Relaxed point defects in Bi3SbO8 (P-1)

Each is one defect in a periodic cell, named by the atoms that it adds and removes. Nearby atoms may have rearranged, and its site needn't be the most stable one. Unless it was free, the lattice is the bulk crystal's, which may come from another functional.

One interstitial Sb atom (Bi15O40Sb6, charge +4, atomic moments summing to 0.9 μB), loosely relaxed in r2SCAN:
61
Lattice="6.1157 5.1376 -5.3847 8.6145 -4.7006 -0.0651 -1.3319 -8.6821 -5.3172" pbc="T T T"
O 6.469 -3.43 -9.764
Bi 12.44 -6.998 -9.551
O 10.994 -9.439 -8.993
O 8.974 -4.742 -8.894
Sb 9.42 -8.51 -8.302
O 10.683 -7.01 -8.093
O 12.76 -5.38 -8.09
O 8.536 -2.272 -8.091
O 4.037 -7.029 -7.985
O 6.298 -5.527 -7.975
Sb 7.395 -3.89 -8.045
Sb 5.422 0.813 -7.802
O 5.843 -3.02 -7.168
O 12.448 -2.947 -7.224
Bi 5.948 -9.749 -7.057
O 7.933 -7.779 -6.945
Bi 4.245 -5.205 -6.822
Bi 11.015 -5.374 -6.656
O 10.123 -9.334 -6.556
Bi 8.926 -0.641 -6.645
O 8.279 -4.433 -6.29
O 3.1 -8.96 -6.234
O 6.17 -0.018 -6.203
O 7.706 -10.57 -5.703
O 8.334 2.768 -5.654
O 5.569 -6.5 -5.579
O 10.304 -1.922 -5.605
O 3.646 -2.042 -5.488
Sb 8.67 -8.844 -5.391
Bi 1.258 -6.916 -5.375
Bi 7.547 -6.113 -5.372
Bi 5.747 -1.942 -5.361
Bi 12.38 -1.864 -5.44
Bi 2.929 -10.897 -5.349
O 5.024 -10.787 -5.256
O 5.84 2.86 -5.178
O 9.539 -6.991 -5.123
O 3.246 -6.244 -5.084
O 7.799 -1.871 -5.145
O 3.439 0.866 -4.601
O 9.983 0.988 -4.576
O 5.373 -3.808 -4.414
O 7.22 -8.193 -4.273
Bi 7.194 1.565 -4.128
Bi 9.244 -3.09 -3.983
Bi 4.464 -7.626 -3.896
O 0.723 -5.097 -3.725
Bi 2.822 -3.122 -3.662
O 5.522 -0.896 -3.483
O 7.553 -5.391 -3.439
O 9.316 -1.158 -3.048
O 2.638 -1.183 -2.898
Sb 4.008 0.238 -2.814
O 4.675 -5.848 -2.686
Sb 6.003 -4.401 -2.621
O 7.393 -3 -2.537
O 0.707 -2.977 -2.373
O 2.462 1.279 -2.118
O 4.49 -3.281 -1.898
Bi 0.813 -1.102 -1.378
O 6.669 -5.062 -0.884

One interstitial O atom (Bi15O41Sb5, charge +2), loosely relaxed in r2SCAN:
61
Lattice="6.1157 5.1376 -5.3847 8.6145 -4.7006 -0.0651 -1.3319 -8.6821 -5.3172" pbc="T T T"
O 6.658 -3.082 -9.833
Bi 12.468 -7.15 -9.442
O 9.044 -4.576 -9.052
O 10.916 -9.41 -8.929
Sb 9.355 -8.474 -8.081
O 12.856 -5.475 -8.088
O 6.177 -5.342 -8.148
Sb 7.395 -3.789 -8.123
O 4.016 -6.961 -7.953
O 10.616 -6.956 -8.018
O 8.689 -2.28 -8.041
Sb 5.513 0.708 -7.847
O 7.763 -7.596 -7.178
O 5.882 -2.925 -7.173
O 12.566 -3.081 -7.13
Bi 6.098 -9.849 -6.916
Bi 4.284 -5.123 -6.818
Bi 11.007 -5.213 -6.725
Bi 9.032 -0.568 -6.656
O 8.181 -4.477 -6.419
O 10.031 -9.141 -6.325
O 3.433 -9.076 -6.24
O 6.26 0.035 -6.173
O 7.459 -11.012 -5.607
O 5.538 -6.442 -5.603
O 10.337 -1.921 -5.627
O 8.35 2.793 -5.601
Bi 7.646 -6.293 -5.536
O 3.659 -1.863 -5.542
Bi 0.898 -6.323 -5.407
Bi 12.413 -1.876 -5.398
O 5.016 -11.114 -5.294
Bi 5.747 -1.884 -5.317
O 9.706 -6.417 -5.195
O 3.011 -6.26 -5.237
O 7.835 -1.828 -5.165
O 5.873 2.895 -5.138
O 5.95 -8.868 -4.535
O 5.281 -3.782 -4.484
O 9.949 0.915 -4.492
O 3.342 0.932 -4.429
O 7.174 -8.245 -4.285
Bi 4.169 -7.598 -4.17
Bi 7.18 1.548 -4.063
Bi 9.2 -3.113 -4.048
Bi 2.412 -3.035 -4.008
O 7.523 -5.41 -3.645
O 0.826 -5.239 -3.563
O 5.562 -0.78 -3.5
O 9.41 -1.298 -2.869
O 4.691 -5.999 -2.83
Sb 5.988 -4.481 -2.753
O 2.743 -1.251 -2.751
O 7.309 -3.025 -2.675
Sb 4.026 0.249 -2.695
O 0.609 -2.888 -2.531
O 4.431 -3.555 -1.864
O 2.467 1.2 -1.848
Bi 0.885 -1.062 -1.363
O 6.704 -5.189 -1.031
Bi 4.299 -2.362 -0.084

One interstitial O atom (Bi15O41Sb5, charge +4), loosely relaxed in r2SCAN:
61
Lattice="6.1157 5.1376 -5.3847 8.6145 -4.7006 -0.0651 -1.3319 -8.6821 -5.3172" pbc="T T T"
Bi 12.068 -7.609 -9.855
O 6.877 -3.215 -9.877
O 10.872 -9.411 -9.062
O 9.019 -4.942 -8.895
O 5.269 -1.971 -8.371
Sb 9.306 -8.508 -8.096
O 13.079 -5.559 -8.066
O 6.044 -5.156 -8.11
Sb 7.545 -3.919 -8.14
O 10.756 -7.113 -8.037
O 8.743 -2.388 -7.993
O 3.943 -6.808 -7.902
O 12.549 -3.069 -7.322
O 5.954 -2.596 -7.252
O 7.803 -7.524 -7.228
Bi 10.83 -5.328 -6.776
Bi 6.28 -9.826 -6.717
Bi 9.031 -0.605 -6.741
Bi 4.196 -5.094 -6.592
O 10.053 -9.244 -6.39
O 8.121 -4.539 -6.331
O 3.386 -9.063 -6.182
O 6.216 0.224 -6.208
O 10.312 -1.996 -5.672
O 7.5 -11.278 -5.585
O 5.591 -6.47 -5.605
O 3.687 -1.8 -5.574
O 8.308 2.801 -5.584
Bi 12.374 -2.022 -5.488
Bi 7.663 -6.443 -5.391
Bi 0.995 -6.391 -5.316
O 4.997 -11.021 -5.191
O 9.769 -6.423 -5.226
O 7.771 -1.816 -5.236
Bi 5.711 -1.595 -5.177
O 3.085 -6.327 -5.121
O 5.804 3.024 -5.146
O 10.031 0.879 -4.557
O 7.359 -8.376 -4.474
O 5.333 -3.617 -4.537
O 3.415 0.863 -4.444
Bi 4.429 -7.68 -4.083
Bi 9.061 -3.128 -4.071
Bi 2.543 -2.99 -3.965
Bi 7.121 1.711 -3.971
O 7.526 -5.319 -3.591
O 0.976 -5.24 -3.495
O 5.681 -0.585 -3.368
O 9.347 -1.301 -2.875
O 4.706 -5.88 -2.829
Sb 5.962 -4.369 -2.788
O 2.811 -1.201 -2.746
Sb -0.505 -4.231 -2.638
O 7.268 -2.911 -2.624
O 0.735 -2.763 -2.564
Sb 4.049 0.338 -2.614
O 4.4 -3.434 -1.925
O 2.458 1.232 -1.848
Bi 1.02 -0.956 -1.368
O 6.58 -5.106 -0.978
Bi 4.251 -2.333 -0.101

One interstitial O atom (Bi15O41Sb5, charge -2), loosely relaxed in r2SCAN:
61
Lattice="6.1157 5.1376 -5.3847 8.6145 -4.7006 -0.0651 -1.3319 -8.6821 -5.3172" pbc="T T T"
Bi 9.087 -5.919 -10.716
O 6.733 -3.121 -9.735
Bi 12.507 -7.323 -9.425
O 10.892 -9.399 -9.017
O 8.933 -4.848 -8.902
O 12.783 -5.45 -8.282
O 6.089 -5.311 -8.169
Sb 9.384 -8.482 -8.046
O 10.69 -7.023 -7.97
Sb 7.416 -3.858 -8.037
O 3.98 -6.936 -7.911
O 8.796 -2.46 -7.89
O 7.85 -7.549 -7.15
O 5.893 -2.907 -7.153
O 12.558 -3.263 -7.038
Bi 10.968 -5.194 -6.818
Bi 8.887 -0.588 -6.825
Bi 4.169 -5.143 -6.714
Bi 6.391 -9.938 -6.539
O 1.658 -4.542 -6.37
O 3.438 -9.193 -6.272
O 8.094 -4.554 -6.301
O 6.178 0.061 -6.343
O 7.489 -11.722 -5.896
O 5.562 -6.406 -5.654
O 10.287 -1.891 -5.636
O 3.638 -1.781 -5.593
O 8.336 2.756 -5.618
Bi 12.353 -1.91 -5.453
Bi 7.651 -6.41 -5.359
Bi 5.72 -1.772 -5.37
Bi 0.914 -6.313 -5.274
O 3.053 -6.358 -5.172
O 9.746 -6.407 -5.2
O 7.801 -1.752 -5.17
O 5.049 -11.128 -5.111
O 5.83 2.889 -5.148
O 8.093 -9.47 -4.947
O 11.848 -3.708 -4.393
O 5.213 -3.643 -4.442
O 9.956 0.908 -4.435
Bi 4.448 -7.627 -4.093
Bi 9.108 -3.064 -4.049
Bi 2.465 -3.01 -4.039
Bi 7.149 1.574 -4.025
O 6.871 -7.758 -3.946
O 7.575 -5.139 -3.644
O 5.539 -0.603 -3.616
O 1.166 -5.424 -3.263
O 4.69 -5.862 -2.853
Sb -0.616 -4.416 -2.799
O 2.745 -1.258 -2.789
O 9.449 -1.313 -2.768
Sb 5.983 -4.365 -2.727
O 7.183 -2.81 -2.698
Sb 4.021 0.25 -2.655
O 0.648 -2.9 -2.604
O 4.44 -3.479 -1.817
O 2.518 1.116 -1.712
Bi 0.904 -1.06 -1.366
O 6.699 -5.176 -1.041

One interstitial O atom (Bi15O41Sb5, charge -4), loosely relaxed in r2SCAN:
61
Lattice="6.1157 5.1376 -5.3847 8.6145 -4.7006 -0.0651 -1.3319 -8.6821 -5.3172" pbc="T T T"
O 6.794 -3.157 -9.801
Bi 12.378 -7.25 -9.487
O 8.983 -4.731 -8.946
O 10.921 -9.392 -8.826
O 12.764 -5.447 -8.193
Sb 9.361 -8.474 -8.092
O 3.899 -6.907 -8.089
O 6.21 -5.302 -8.064
O 10.64 -6.986 -7.997
Sb 7.491 -3.771 -8.027
O 8.766 -2.254 -7.994
O 7.826 -7.536 -7.358
O 11.631 -3.102 -7.373
O 5.943 -2.842 -7.221
Bi 9.11 -0.475 -6.765
Bi 6.376 -9.68 -6.661
Bi 4.249 -5.218 -6.749
Bi 10.935 -5.28 -6.646
O 9.977 -9.184 -6.292
O 3.405 -9.079 -6.317
O 8.274 -4.349 -6.325
O 5.927 0.171 -6.313
O 7.542 -11.267 -5.698
O 5.438 -6.622 -5.738
O 3.705 -1.996 -5.619
O 8.428 2.77 -5.641
O 10.213 -1.686 -5.487
Bi 3.027 -10.974 -5.385
Bi 0.99 -6.424 -5.397
Bi 7.658 -6.416 -5.365
Bi 12.423 -1.895 -5.361
Bi 5.744 -1.785 -5.394
O 3.033 -6.32 -5.179
O 7.781 -1.588 -5.196
O 5.085 -10.86 -5.098
O 9.876 -6.503 -5.124
O 6.063 3.096 -5.084
O 7.409 -8.666 -4.7
O 10.102 0.928 -4.573
O 11.757 -3.986 -4.507
O 5.515 -3.722 -4.481
Bi 9.065 -3.025 -4.14
Bi 7.257 1.677 -4.052
Bi 4.392 -7.672 -4.044
Bi 2.514 -3.114 -4.014
O 5.559 -0.672 -3.603
O 0.925 -5.442 -3.515
O 7.697 -5.239 -3.327
O 4.759 -5.778 -2.851
Sb -0.619 -4.478 -2.822
O 9.444 -1.314 -2.812
Sb 3.996 0.194 -2.767
O 7.277 -2.728 -2.656
O 2.819 -1.385 -2.735
Sb 6.121 -4.318 -2.635
O 0.728 -2.999 -2.59
O 6.796 -7.642 -2.366
O 4.527 -3.387 -1.876
O 2.482 1.14 -1.874
Bi 0.862 -1.114 -1.459
O 6.691 -4.86 -0.819

One interstitial O atom (Bi15O41Sb5, charge +3, atomic moments summing to 0.9 μB), loosely relaxed in r2SCAN:
61
Lattice="6.1157 5.1376 -5.3847 8.6145 -4.7006 -0.0651 -1.3319 -8.6821 -5.3172" pbc="T T T"
O 6.636 -3.082 -9.834
Bi 12.446 -7.148 -9.456
O 9.047 -4.568 -9.06
O 10.918 -9.395 -8.935
Sb 9.352 -8.474 -8.077
O 12.828 -5.464 -8.114
O 6.184 -5.341 -8.131
Sb 7.393 -3.784 -8.123
O 8.69 -2.277 -8.052
O 10.622 -6.95 -8.016
O 4.009 -6.948 -7.958
Sb 5.517 0.708 -7.847
O 7.747 -7.614 -7.166
O 5.886 -2.905 -7.177
O 12.551 -3.096 -7.137
Bi 6.098 -9.875 -6.916
Bi 4.28 -5.123 -6.806
Bi 11.013 -5.221 -6.7
Bi 9.034 -0.574 -6.66
O 8.201 -4.47 -6.42
O 10.03 -9.142 -6.326
O 3.457 -9.072 -6.24
O 6.25 0.032 -6.171
O 7.45 -11.023 -5.615
O 5.535 -6.448 -5.6
O 10.34 -1.92 -5.617
O 8.342 2.8 -5.596
Bi 7.641 -6.282 -5.539
O 3.67 -1.865 -5.534
Bi 0.903 -6.322 -5.404
Bi 12.413 -1.878 -5.4
O 5.012 -11.113 -5.31
Bi 5.76 -1.892 -5.31
O 9.711 -6.415 -5.201
O 3.011 -6.264 -5.237
O 7.844 -1.825 -5.161
O 5.87 2.898 -5.141
O 5.979 -8.878 -4.567
O 5.273 -3.787 -4.482
O 9.943 0.923 -4.479
O 3.345 0.922 -4.432
O 7.183 -8.247 -4.298
Bi 4.17 -7.606 -4.176
Bi 9.201 -3.125 -4.061
Bi 7.181 1.556 -4.057
Bi 2.415 -3.027 -3.994
O 7.526 -5.404 -3.646
O 0.821 -5.246 -3.561
O 5.591 -0.772 -3.483
O 4.698 -6.013 -2.825
Sb 5.981 -4.489 -2.752
O 9.403 -1.31 -2.847
O 7.297 -3.021 -2.692
O 2.759 -1.251 -2.738
Sb 4.033 0.256 -2.687
O 0.604 -2.881 -2.537
O 4.423 -3.561 -1.863
O 2.467 1.205 -1.851
Bi 0.881 -1.054 -1.358
O 6.711 -5.185 -1.03
Bi 4.287 -2.358 -0.088

One interstitial O atom (Bi15O41Sb5, charge +1, atomic moments summing to 0.9 μB), loosely relaxed in r2SCAN:
61
Lattice="6.1157 5.1376 -5.3847 8.6145 -4.7006 -0.0651 -1.3319 -8.6821 -5.3172" pbc="T T T"
O 6.645 -3.095 -9.832
Bi 12.48 -7.149 -9.464
O 8.935 -4.709 -8.983
O 10.895 -9.43 -8.938
O 6.13 -5.328 -8.151
Sb 9.351 -8.478 -8.082
O 12.853 -5.463 -8.105
Sb 7.373 -3.797 -8.111
O 10.644 -6.985 -8.004
O 8.641 -2.298 -7.998
O 4.012 -6.975 -7.935
Sb 5.528 0.702 -7.857
O 7.769 -7.569 -7.192
O 12.574 -3.044 -7.192
O 5.85 -2.917 -7.176
Bi 6.106 -9.851 -6.917
Bi 10.986 -5.224 -6.751
Bi 4.256 -5.14 -6.784
Bi 8.998 -0.567 -6.687
O 8.147 -4.439 -6.373
O 3.388 -9.122 -6.264
O 10.021 -9.149 -6.326
O 6.233 0.043 -6.167
O 7.498 -11.042 -5.638
O 5.57 -6.412 -5.603
O 10.317 -1.932 -5.648
O 3.65 -1.845 -5.551
O 8.33 2.769 -5.617
Bi 7.641 -6.268 -5.536
Bi 0.945 -6.344 -5.39
Bi 12.392 -1.873 -5.418
Bi 5.74 -1.883 -5.326
O 5.022 -11.05 -5.239
O 9.701 -6.403 -5.21
O 3.029 -6.282 -5.204
O 5.85 2.878 -5.151
O 7.819 -1.814 -5.144
O 6.2 -8.863 -4.655
O 5.265 -3.763 -4.472
O 9.962 0.906 -4.493
O 7.381 -8.262 -4.36
O 3.351 0.932 -4.448
Bi 4.237 -7.625 -4.08
Bi 9.186 -3.112 -4.058
Bi 7.174 1.56 -4.054
Bi 2.416 -3.023 -4.021
O 7.497 -5.422 -3.622
O 0.851 -5.279 -3.526
O 5.559 -0.775 -3.517
O 9.405 -1.298 -2.881
O 4.653 -5.915 -2.792
O 2.707 -1.234 -2.795
Sb 5.968 -4.462 -2.732
O 7.308 -3.03 -2.667
Sb 4.022 0.239 -2.698
O 0.631 -2.899 -2.526
O 4.437 -3.49 -1.854
O 2.471 1.201 -1.857
Bi 0.889 -1.069 -1.36
O 6.687 -5.162 -1.001
Bi 4.287 -2.355 -0.054

One interstitial O atom (Bi15O41Sb5, charge -1, atomic moments summing to 0.9 μB), loosely relaxed in r2SCAN:
61
Lattice="6.1157 5.1376 -5.3847 8.6145 -4.7006 -0.0651 -1.3319 -8.6821 -5.3172" pbc="T T T"
Bi 9.093 -5.901 -10.712
O 6.709 -3.113 -9.753
Bi 12.494 -7.235 -9.428
O 10.916 -9.378 -8.969
O 8.941 -4.79 -8.913
O 12.797 -5.419 -8.173
O 6.115 -5.316 -8.123
Sb 9.38 -8.474 -8.039
O 10.67 -6.994 -7.957
Sb 7.411 -3.838 -8.039
Sb 5.495 0.76 -8.02
O 4.009 -6.942 -7.9
O 8.748 -2.396 -7.932
O 5.89 -2.89 -7.156
O 7.838 -7.559 -7.147
O 12.54 -3.098 -7.105
Bi 10.989 -5.199 -6.755
Bi 8.94 -0.581 -6.785
Bi 6.265 -9.904 -6.717
Bi 4.211 -5.153 -6.672
O 3.415 -9.157 -6.253
O 1.586 -4.515 -6.307
O 8.109 -4.522 -6.293
O 6.169 0.077 -6.25
O 7.459 -11.764 -6.007
O 5.587 -6.443 -5.597
O 10.302 -1.875 -5.624
O 3.652 -1.806 -5.553
O 8.351 2.782 -5.588
Bi 7.675 -6.389 -5.385
Bi 12.377 -1.859 -5.42
Bi 0.922 -6.351 -5.334
Bi 5.734 -1.811 -5.341
O 9.753 -6.411 -5.169
O 7.82 -1.76 -5.179
O 5.061 -11.028 -5.113
O 7.785 -9.828 -5.135
O 3.055 -6.369 -5.143
O 5.846 2.922 -5.123
O 5.223 -3.709 -4.469
O 9.982 0.915 -4.45
O 3.314 0.981 -4.386
O 7.104 -8.021 -4.17
Bi 4.415 -7.665 -4.066
Bi 9.136 -3.073 -4.058
Bi 2.463 -3.015 -3.988
Bi 7.166 1.594 -4.02
O 7.55 -5.271 -3.593
O 5.564 -0.665 -3.567
O 1.026 -5.312 -3.376
O 4.693 -5.893 -2.825
O 7.185 -2.869 -2.778
O 9.436 -1.299 -2.821
O 2.751 -1.235 -2.778
Sb 5.976 -4.403 -2.73
Sb 4.044 0.253 -2.671
O 0.675 -2.884 -2.508
O 4.451 -3.463 -1.826
O 2.534 1.172 -1.791
Bi 0.918 -1.037 -1.34
O 6.684 -5.117 -0.994

One interstitial O atom (Bi15O41Sb5, charge -3, atomic moments summing to 0.9 μB), loosely relaxed in r2SCAN:
61
Lattice="6.1157 5.1376 -5.3847 8.6145 -4.7006 -0.0651 -1.3319 -8.6821 -5.3172" pbc="T T T"
O 6.786 -3.148 -9.811
Bi 12.401 -7.232 -9.493
O 8.983 -4.722 -8.949
O 10.94 -9.374 -8.824
O 12.763 -5.415 -8.216
Sb 9.381 -8.463 -8.082
O 6.189 -5.314 -8.092
O 10.652 -6.969 -8.005
O 3.936 -6.922 -8.05
Sb 7.466 -3.794 -8.042
O 8.764 -2.301 -7.949
O 11.623 -3.094 -7.362
O 7.851 -7.504 -7.313
O 5.922 -2.867 -7.218
Bi 4.264 -5.196 -6.751
Bi 6.341 -9.707 -6.686
Bi 10.937 -5.266 -6.662
Bi 9.077 -0.489 -6.742
O 10.007 -9.176 -6.291
O 3.41 -9.087 -6.319
O 8.211 -4.452 -6.324
O 5.95 0.156 -6.314
O 7.556 -11.211 -5.673
O 5.528 -6.553 -5.676
O 3.68 -1.982 -5.628
O 8.424 2.778 -5.641
O 10.207 -1.681 -5.469
Bi 3.024 -10.975 -5.382
Bi 1.012 -6.416 -5.405
Bi 7.681 -6.439 -5.38
Bi 12.419 -1.883 -5.363
Bi 5.729 -1.789 -5.394
O 3.066 -6.324 -5.178
O 7.772 -1.649 -5.203
O 5.087 -10.873 -5.117
O 9.833 -6.489 -5.126
O 6.056 3.071 -5.098
O 7.435 -8.588 -4.7
O 5.438 -3.703 -4.469
O 10.082 0.939 -4.544
O 3.171 0.727 -4.441
Bi 9.097 -3.018 -4.11
Bi 7.237 1.656 -4.069
Bi 4.389 -7.672 -4.01
Bi 2.519 -3.109 -4.008
O 5.569 -0.687 -3.598
O 0.938 -5.43 -3.525
O 7.63 -5.27 -3.463
O 4.723 -5.787 -2.84
Sb -0.601 -4.466 -2.814
O 9.433 -1.282 -2.812
Sb 4.009 0.196 -2.765
Sb 6.086 -4.331 -2.66
O 7.295 -2.772 -2.655
O 2.811 -1.372 -2.745
O 0.729 -2.989 -2.587
O 6.796 -7.653 -2.349
O 4.511 -3.404 -1.863
O 2.487 1.153 -1.879
Bi 0.881 -1.121 -1.439
O 6.734 -4.88 -0.882

Bi in place of one Sb atom (Bi16O40Sb4, charge -2), relaxed in r2SCAN:
60
Lattice="6.1157 5.1376 -5.3847 8.6145 -4.7006 -0.0651 -1.3319 -8.6821 -5.3172" pbc="T T T"
Bi 12.496 -7.168 -9.463
O 10.883 -9.455 -8.946
O 9.173 -4.734 -8.731
O 6.057 -5.362 -8.165
O 12.759 -5.403 -8.2
Sb 9.333 -8.523 -8.113
O 10.669 -7.045 -8.016
O 3.968 -6.871 -8.015
Bi 7.462 -3.819 -8.023
O 8.745 -2.193 -8
Sb 5.444 0.781 -8.043
O 12.512 -2.997 -7.254
O 7.858 -7.5 -7.218
O 5.771 -2.846 -7.214
Bi 10.905 -5.252 -6.8
Bi 6.201 -9.819 -6.722
Bi 4.285 -5.146 -6.737
Bi 9.086 -0.487 -6.682
O 10.055 -9.173 -6.357
O 3.528 -8.951 -6.309
O 6.132 0.093 -6.295
O 8.102 -4.531 -6.116
O 10.281 -1.972 -5.659
O 7.592 -11.113 -5.621
O 5.61 -6.482 -5.629
O 3.638 -1.858 -5.56
O 8.185 2.726 -5.6
Bi 7.685 -6.478 -5.359
Bi 1.033 -6.358 -5.381
Bi 12.351 -1.882 -5.432
Bi 5.716 -1.8 -5.371
O 5.186 -10.963 -5.165
O 9.767 -6.44 -5.165
O 7.801 -1.777 -5.194
O 5.786 2.851 -5.204
O 3.109 -6.287 -5.144
O 5.397 -3.753 -4.555
O 7.244 -8.366 -4.478
O 0.662 -8.292 -4.546
O 9.91 0.724 -4.508
O 3.332 0.914 -4.446
Bi 4.382 -7.694 -4.071
Bi 7.156 1.544 -4.086
Bi 9.095 -3.114 -4.049
Bi 2.501 -3.023 -3.952
O 5.558 -0.723 -3.561
O 7.527 -5.422 -3.518
O 0.854 -5.272 -3.547
O 4.73 -5.942 -2.81
O 9.395 -1.354 -2.81
Sb 5.976 -4.429 -2.748
O 2.759 -1.238 -2.726
Sb 4.054 0.282 -2.685
O 0.626 -2.869 -2.574
O 7.28 -2.943 -2.624
O 4.411 -3.514 -2.026
O 2.505 1.226 -1.876
Bi 0.879 -1.084 -1.333
O 6.6 -5.09 -0.95
Bi 4.306 -2.329 -0.068

Bi in place of one Sb atom (Bi16O40Sb4, charge -3, atomic moments summing to 0.9 μB), relaxed in r2SCAN:
60
Lattice="6.1157 5.1376 -5.3847 8.6145 -4.7006 -0.0651 -1.3319 -8.6821 -5.3172" pbc="T T T"
Bi 12.47 -7.185 -9.46
O 10.87 -9.493 -8.929
O 9.184 -4.76 -8.693
O 12.767 -5.456 -8.161
O 6.077 -5.352 -8.169
Sb 9.312 -8.543 -8.133
Sb 14.034 -3.944 -8.125
O 10.659 -7.067 -8.022
O 3.969 -6.87 -8.013
Bi 7.491 -3.803 -7.996
O 8.738 -2.154 -8.026
O 7.834 -7.537 -7.304
O 12.519 -2.989 -7.249
O 5.787 -2.844 -7.213
Bi 10.882 -5.259 -6.802
Bi 6.25 -9.791 -6.692
Bi 4.286 -5.138 -6.739
Bi 9.104 -0.473 -6.674
O 10.007 -9.18 -6.357
O 3.5 -8.928 -6.288
O 6.137 0.106 -6.305
O 8.159 -4.429 -6.098
O 10.277 -1.996 -5.677
O 8.172 2.627 -5.675
O 7.592 -11.152 -5.624
O 5.537 -6.484 -5.646
O 3.662 -1.858 -5.55
Bi 1.032 -6.373 -5.378
Bi 12.342 -1.887 -5.429
Bi 5.724 -1.79 -5.373
Bi 7.693 -6.489 -5.346
O 5.182 -10.959 -5.155
O 9.856 -6.43 -5.184
O 7.805 -1.729 -5.174
O 5.781 2.862 -5.183
O 3.092 -6.246 -5.135
O 9.956 0.687 -4.57
O 7.142 -8.459 -4.457
O 0.703 -8.323 -4.548
O 5.431 -3.749 -4.549
O 3.353 0.905 -4.453
Bi 4.399 -7.663 -4.094
Bi 9.045 -3.146 -4.066
Bi 7.162 1.539 -4.069
Bi 2.515 -3.019 -3.962
O 0.833 -5.282 -3.555
O 5.562 -0.707 -3.553
O 7.561 -5.344 -3.443
O 4.752 -5.92 -2.807
O 9.384 -1.375 -2.821
Sb 5.993 -4.402 -2.722
O 2.761 -1.238 -2.727
Sb 4.055 0.286 -2.683
O 0.578 -2.857 -2.64
O 7.269 -2.895 -2.612
O 4.432 -3.473 -2.022
O 2.505 1.23 -1.885
Bi 0.872 -1.115 -1.346
O 6.569 -5.07 -0.9
Bi 4.3 -2.316 -0.052

Bi in place of one O atom (Bi16O39Sb5, charge +1), loosely relaxed in r2SCAN:
60
Lattice="6.1157 5.1376 -5.3847 8.6145 -4.7006 -0.0651 -1.3319 -8.6821 -5.3172" pbc="T T T"
Bi 12.559 -7.115 -9.76
O 6.685 -3.075 -9.828
O 10.762 -9.401 -8.919
O 8.919 -4.778 -8.941
O 6.245 -5.394 -8.27
Sb 9.115 -8.53 -8.231
O 10.308 -6.886 -8.099
Sb 7.374 -3.817 -8.089
O 12.746 -5.631 -7.984
O 8.738 -2.416 -7.977
Sb 5.415 0.683 -7.971
O 4.131 -6.916 -7.906
O 7.62 -7.663 -7.348
O 12.559 -2.971 -7.183
O 5.906 -3.057 -7.109
Bi 10.375 -4.596 -6.964
Bi 6.137 -9.69 -6.842
Bi 4.747 -5.303 -6.615
Bi 3.096 -2.816 -6.622
Bi 8.949 -0.735 -6.646
O 9.887 -9.012 -6.376
O 8.258 -4.581 -6.387
O 12.679 0.085 -6.264
O 6.353 0.215 -6.315
O 3.336 -9.021 -6.128
O 8.315 2.757 -5.75
O 7.598 -11.071 -5.729
O 10.291 -2.186 -5.668
O 5.848 -6.65 -5.5
O 10.696 -6.206 -5.408
Bi 12.368 -1.873 -5.371
Bi 1.084 -6.322 -5.35
Bi 5.635 -1.662 -5.278
O 5.009 -10.912 -5.183
Bi 8 -6.779 -5.23
O 7.72 -1.887 -5.166
O 3.161 -6.253 -5.135
O 5.835 2.997 -5.147
O 9.898 0.859 -4.68
O 5.167 -3.766 -4.386
O 3.612 0.896 -4.442
O 7.101 -8.626 -4.33
Bi 7.162 1.536 -4.164
Bi 4.481 -7.641 -4.086
Bi 8.92 -3.238 -3.99
O 0.911 -5.292 -3.501
O 7.532 -5.334 -3.499
Bi 2.681 -3.109 -3.412
O 5.689 -0.701 -3.283
O 9.247 -1.365 -2.956
O 4.686 -5.944 -2.726
Sb 5.963 -4.464 -2.719
O 0.595 -2.803 -2.673
O 2.772 -1.128 -2.695
O 7.222 -2.947 -2.554
Sb 4.122 0.34 -2.61
O 4.398 -3.39 -1.886
O 2.566 1.344 -1.874
Bi 0.815 -1.02 -1.375
Bi 4.266 -2.303 -0.05

Bi in place of one O atom (Bi16O39Sb5, charge +3), loosely relaxed in r2SCAN:
60
Lattice="6.1157 5.1376 -5.3847 8.6145 -4.7006 -0.0651 -1.3319 -8.6821 -5.3172" pbc="T T T"
O 6.81 -3.284 -9.92
Bi 12.602 -7.085 -9.361
O 10.814 -9.409 -9.01
O 9.012 -4.839 -8.803
O 6.243 -5.447 -8.293
Sb 9.235 -8.526 -8.222
Sb 7.371 -3.86 -8.094
O 8.678 -2.39 -8.057
O 4.097 -6.947 -8.034
O 12.749 -5.391 -8.023
O 10.685 -7.089 -7.741
O 5.821 -3.005 -7.301
O 12.493 -2.951 -7.287
O 7.801 -7.553 -7.249
Bi 10.566 -4.752 -7.019
Bi 4.536 -5.199 -6.944
Bi 6.222 -9.823 -6.755
Bi 8.872 -0.845 -6.613
O 9.768 -9.23 -6.408
O 8.188 -4.574 -6.385
O 6.346 0.248 -6.342
O 3.389 -9.028 -6.187
O 8.457 2.715 -5.984
Bi 2.587 -3.134 -5.677
O 10.294 -2.187 -5.718
O 7.606 -11.163 -5.603
O 5.692 -6.392 -5.636
Bi 7.773 -6.493 -5.422
Bi 12.377 -1.91 -5.443
Bi 5.544 -1.696 -5.377
Bi 3.064 -10.913 -5.274
Bi 1.066 -6.484 -5.329
O 9.891 -6.229 -5.298
O 3.119 -6.14 -5.199
O 7.657 -2.006 -5.235
O 5.869 2.952 -5.135
O 5.106 -10.895 -4.985
O 10.004 0.991 -4.566
O 7.245 -8.332 -4.486
O 3.554 0.861 -4.544
O 5.196 -3.686 -4.37
Bi 7.11 1.4 -4.229
Bi 4.459 -7.478 -4.134
Bi 9.044 -3.197 -4.014
O 7.585 -5.307 -3.673
O 0.844 -5.284 -3.557
O 5.773 -0.64 -3.425
O 2.876 -1.201 -3.07
O 9.245 -1.252 -3.029
Sb 6.014 -4.425 -2.772
Sb 7.948 -9.022 -2.72
O 4.668 -5.847 -2.745
Sb 4.122 0.254 -2.704
Bi 2.678 -3.226 -2.628
O 0.492 -2.696 -2.586
O 7.379 -3.024 -2.519
O 2.579 1.268 -1.922
O 4.725 -3.29 -1.732
Bi 0.575 -0.922 -1.323
O 6.804 -5.217 -1.073
